Relaxed point defects in Hf3Ge (P42/n)

Each is one defect in a periodic cell, named by the atoms that it adds and removes. Nearby atoms may have rearranged, and its site needn't be the most stable one. Unless it was free, the lattice is the bulk crystal's, which may come from another functional.

One interstitial O atom (Ge16Hf48O), relaxed in r2SCAN with the lattice free:
65
Lattice="-0.006 -0.0401 -10.8599 -10.9828 0.0353 5.4239 -0.0183 10.8787 -5.3897" pbc="T T T"
Ge -0.562 8.559 -13.764
Hf -3.072 9.671 -13.362
Hf -0.384 4.648 -12.18
Hf -4.339 7.847 -10.974
Hf -1.333 8.477 -10.936
Ge -2.297 5.92 -10.644
Ge -3.265 10.398 -10.595
Hf -7.327 6.97 -9.63
Hf -9.157 9.311 -9.537
Hf -5.896 10.143 -9.469
Hf -0.748 0.326 -9.438
Hf -4.743 5.042 -9.445
Hf -3.938 1.805 -9.336
Hf -1.575 3.588 -9.319
Hf -8.556 4.241 -8.29
Ge -4.988 7.682 -8.304
Ge -0.557 8.615 -8.217
Hf -2.445 6.62 -7.971
Ge -6.017 3.155 -7.914
Hf -3.097 9.678 -7.933
Hf -9.327 7.182 -7.048
Hf -7.012 9.049 -6.906
Hf -6.26 5.797 -6.786
Hf -5.151 0.719 -6.748
Hf -0.402 4.652 -6.736
Hf -10.253 10.442 -6.739
Hf -1.846 1.531 -6.62
Hf -3.666 3.873 -6.623
Ge -7.8 0.487 -5.588
Ge -8.698 4.94 -5.601
Hf -4.308 7.848 -5.54
O -10.266 8.247 -5.502
Hf -1.248 8.471 -5.525
Hf -9.788 2.416 -5.247
Hf -6.704 3.006 -5.237
Ge -2.314 5.932 -5.214
Ge -3.222 10.386 -5.179
Hf -10.599 6.3 -4.151
Hf -7.277 6.985 -4.127
Hf -9.129 9.331 -4.074
Hf -0.822 0.403 -3.977
Hf -4.756 5.063 -4.004
Hf -5.871 10.145 -4.032
Hf -3.939 1.836 -3.89
Hf -1.566 3.599 -3.913
Hf -8.573 4.277 -2.854
Ge -4.974 7.721 -2.86
Hf -7.964 1.163 -2.826
Ge -10.478 2.258 -2.49
Ge -6.035 3.169 -2.482
Hf -2.457 6.632 -2.53
Hf -9.417 7.261 -1.531
Hf -6.262 5.818 -1.358
Hf -7.066 9.066 -1.422
Hf -5.134 0.74 -1.305
Hf -10.257 10.552 -1.297
Hf -1.84 1.562 -1.19
Hf -3.676 3.885 -1.174
Ge -7.803 0.472 -0.157
Ge -8.712 4.94 -0.178
Hf -9.787 2.403 0.183
Hf -6.706 3.018 0.193
Hf -10.648 6.181 1.33
Hf -7.94 1.2 2.601
Ge -10.473 2.301 2.941
